Relaxed surfaces of MnScAu4 (P4/mmm)

Miller indices refer to the conventional cell with roughly a = 3.4 Å, c = 8.7 Å. A slab's termination, or an adsorbate's site, needn't be the most stable one. Unless it was free, the lattice is the bulk crystal's, which may come from another functional.

A (110) slab (40 Au, 10 Mn and 10 Sc atoms), relaxed in r2SCAN:
60
Lattice="4.9453 0 0 0 17.2928 0 0 0 24.7905" pbc="T T F"
Au 2.473 1.38 7.437
Sc 2.473 4.323 7.4
Au 2.473 7.266 7.437
Au 2.473 10.027 7.437
Sc 2.473 12.97 7.4
Au 2.473 15.912 7.437
Mn 0 0 7.549
Au 0 2.863 7.451
Au 0 5.784 7.451
Mn 0 8.646 7.549
Au 0 11.509 7.451
Au 0 14.43 7.451
Mn 2.473 0 9.939
Au 2.473 2.888 9.905
Sc 0 4.323 9.865
Au 2.473 5.759 9.905
Mn 2.473 8.646 9.939
Au 2.473 11.534 9.905
Sc 0 12.97 9.865
Au 2.473 14.405 9.905
Au 0 1.381 9.979
Au 0 7.265 9.979
Au 0 10.027 9.979
Au 0 15.912 9.979
Mn 0 0 12.395
Au 2.473 1.388 12.395
Au 0 2.9 12.395
Sc 2.473 4.323 12.395
Au 0 5.746 12.395
Au 2.473 7.259 12.395
Mn 0 8.646 12.395
Au 2.473 10.034 12.395
Au 0 11.546 12.395
Sc 2.473 12.97 12.395
Au 0 14.393 12.395
Au 2.473 15.905 12.395
Au 0 1.381 14.812
Au 0 7.265 14.812
Au 0 10.027 14.812
Au 0 15.912 14.812
Mn 2.473 0 14.851
Au 2.473 2.888 14.886
Sc 0 4.323 14.926
Au 2.473 5.759 14.886
Mn 2.473 8.646 14.851
Au 2.473 11.534 14.886
Sc 0 12.97 14.926
Au 2.473 14.405 14.886
Mn 0 0 17.242
Mn 0 8.646 17.242
Au 0 2.863 17.339
Au 0 5.784 17.339
Au 0 11.509 17.339
Au 0 14.43 17.339
Au 2.473 1.38 17.353
Sc 2.473 4.323 17.391
Au 2.473 7.266 17.353
Au 2.473 10.027 17.353
Sc 2.473 12.97 17.391
Au 2.473 15.912 17.353

A (111) slab (40 Au, 10 Mn and 10 Sc atoms), relaxed in r2SCAN:
60
Lattice="4.9453 0 0 0 17.986 0 0 0 27.5459" pbc="T T F"
Au 0 16.103 7.769
Mn 2.473 17.44 7.997
Au 0 0.815 8.134
Au 2.473 2.132 8.62
Au 0 11.048 8.83
Sc 0 3.516 8.952
Sc 2.473 12.506 9.015
Au 2.473 4.891 9.42
Au 0 13.846 9.385
Au 2.473 15.28 9.672
Au 0 6.255 9.804
Mn 2.473 7.569 10.301
Mn 0 16.63 10.343
Au 0 8.887 10.538
Au 2.473 17.916 10.679
Au 2.473 10.351 10.825
Au 0 1.412 10.992
Sc 2.473 2.814 11.337
Sc 0 11.768 11.393
Au 2.473 13.168 11.725
Au 0 4.17 11.773
Au 0 14.599 12.228
Au 2.473 5.628 12.272
Mn 0 6.974 12.561
Mn 2.473 15.912 12.567
Au 2.473 8.319 12.986
Au 0 17.262 13.026
Au 2.473 0.741 13.397
Au 0 9.724 13.368
Sc 0 2.117 13.775
Sc 2.473 11.11 13.773
Au 2.473 3.494 14.146
Au 0 12.497 14.18
Au 0 4.957 14.519
Au 2.473 13.903 14.558
Mn 2.473 6.307 14.975
Mn 0 15.247 14.985
Au 0 7.621 15.317
Au 2.473 16.593 15.271
Au 0 0.064 15.774
Au 2.473 9.051 15.82
Sc 2.473 1.421 16.206
Sc 0 10.452 16.157
Au 0 2.823 16.559
Au 2.473 11.869 16.718
Au 2.473 4.305 16.864
Au 0 13.332 17.01
Mn 0 5.587 17.203
Mn 2.473 14.651 17.243
Au 0 15.963 17.746
Au 2.473 6.939 17.878
Au 2.473 17.325 18.122
Au 0 8.373 18.152
Sc 2.473 9.713 18.53
Sc 0 0.718 18.592
Au 0 11.173 18.722
Au 2.473 2.1 18.921
Au 0 3.422 19.42
Mn 2.473 4.78 19.546
Au 0 6.121 19.776

A (112) slab (40 Au, 10 Mn and 10 Sc atoms), relaxed in r2SCAN:
60
Lattice="4.9453 0 0 0 19.9214 0 0 0 24.929" pbc="T T F"
Au 0 2.442 7.616
Au 0 12.402 7.616
Au 0 7.477 7.733
Au 0 17.438 7.733
Sc 2.473 3.792 8.167
Sc 2.473 13.753 8.167
Mn 2.473 8.744 8.329
Mn 2.473 18.705 8.329
Au 0 9.943 8.833
Au 0 19.904 8.833
Au 0 4.988 8.859
Au 0 14.948 8.859
Au 2.473 1.291 9.472
Au 2.473 6.314 9.502
Au 2.473 11.252 9.472
Au 2.473 16.275 9.502
Sc 0 2.511 10.306
Sc 0 12.472 10.306
Mn 0 7.508 10.388
Mn 0 17.469 10.388
Au 2.473 3.8 10.97
Au 2.473 13.76 10.97
Au 2.473 8.688 11.068
Au 2.473 18.649 11.068
Au 0 0.041 11.754
Au 0 5.085 11.758
Au 0 10.002 11.754
Au 0 15.046 11.758
Sc 2.473 1.298 12.465
Mn 2.473 6.278 12.465
Sc 2.473 11.258 12.465
Mn 2.473 16.239 12.465
Au 0 2.554 13.175
Au 0 7.47 13.171
Au 0 12.515 13.175
Au 0 17.431 13.171
Au 2.473 3.868 13.861
Au 2.473 13.828 13.861
Au 2.473 8.756 13.959
Au 2.473 18.717 13.959
Mn 0 5.048 14.541
Mn 0 15.009 14.541
Sc 0 0.084 14.623
Sc 0 10.044 14.623
Au 2.473 6.242 15.427
Au 2.473 16.202 15.427
Au 2.473 1.304 15.457
Au 2.473 11.265 15.457
Au 0 2.613 16.096
Au 0 7.568 16.07
Au 0 12.574 16.096
Au 0 17.529 16.07
Mn 2.473 3.812 16.6
Mn 2.473 13.772 16.6
Sc 2.473 8.763 16.762
Sc 2.473 18.724 16.762
Au 0 5.078 17.196
Au 0 15.039 17.196
Au 0 0.153 17.313
Au 0 10.114 17.313

A (210) slab (56 Au, 14 Mn and 14 Sc atoms), relaxed in r2SCAN with the first 36 atoms held:
84
Lattice="7.8191 0 0 0 17.2928 0 0 0 25.0649" pbc="T T F"
Au 2.346 1.381 10.578
Sc 2.346 4.323 10.578
Au 2.346 7.266 10.578
Au 2.346 10.027 10.578
Sc 2.346 12.97 10.578
Au 2.346 15.912 10.578
Mn 4.691 0 11.36
Au 4.691 2.869 11.36
Au 4.691 5.777 11.36
Mn 4.691 8.646 11.36
Au 4.691 11.516 11.36
Au 4.691 14.423 11.36
Au 7.037 1.381 12.141
Sc 7.037 4.323 12.141
Au 7.037 7.266 12.141
Au 7.037 10.027 12.141
Sc 7.037 12.97 12.141
Au 7.037 15.912 12.141
Mn 1.564 0 12.923
Au 1.564 2.869 12.923
Au 1.564 5.777 12.923
Mn 1.564 8.646 12.923
Au 1.564 11.516 12.923
Au 1.564 14.423 12.923
Au 3.91 1.381 13.705
Sc 3.91 4.323 13.705
Au 3.91 7.266 13.705
Au 3.91 10.027 13.705
Sc 3.91 12.97 13.705
Au 3.91 15.912 13.705
Mn 6.255 0 14.487
Au 6.255 2.869 14.487
Au 6.255 5.777 14.487
Mn 6.255 8.646 14.487
Au 6.255 11.516 14.487
Au 6.255 14.423 14.487
Au 0.91 1.378 7.56
Sc 0.975 4.323 7.551
Au 0.91 7.268 7.56
Au 0.91 10.025 7.56
Sc 0.975 12.97 7.551
Au 0.91 15.914 7.56
Mn 3.209 0 8.299
Au 3.207 2.864 8.252
Au 3.207 5.783 8.252
Mn 3.209 8.646 8.299
Au 3.207 11.51 8.252
Au 3.207 14.429 8.252
Au 5.517 1.381 8.933
Au 5.517 7.265 8.933
Au 5.517 10.028 8.933
Au 5.517 15.912 8.933
Sc 5.442 4.323 9.016
Sc 5.442 12.97 9.016
Au 7.769 2.886 9.729
Au 7.769 5.76 9.729
Au 7.769 11.533 9.729
Au 7.769 14.406 9.729
Mn 7.786 0 9.809
Mn 7.786 8.646 9.809
Au 0.85 1.391 15.288
Sc 0.793 4.323 15.347
Au 0.85 7.255 15.288
Au 0.85 10.037 15.288
Sc 0.793 12.97 15.347
Au 0.85 15.902 15.288
Mn 3.149 0 16.005
Mn 3.149 8.646 16.005
Au 3.122 2.897 16.072
Au 3.122 5.749 16.072
Au 3.122 11.544 16.072
Au 3.122 14.396 16.072
Au 5.356 1.391 16.853
Sc 5.417 4.323 16.853
Au 5.356 7.256 16.853
Au 5.356 10.037 16.853
Sc 5.417 12.97 16.853
Au 5.356 15.902 16.853
Mn 7.614 0 17.337
Mn 7.614 8.646 17.337
Au 7.691 2.902 17.546
Au 7.691 5.744 17.546
Au 7.691 11.549 17.546
Au 7.691 14.39 17.546
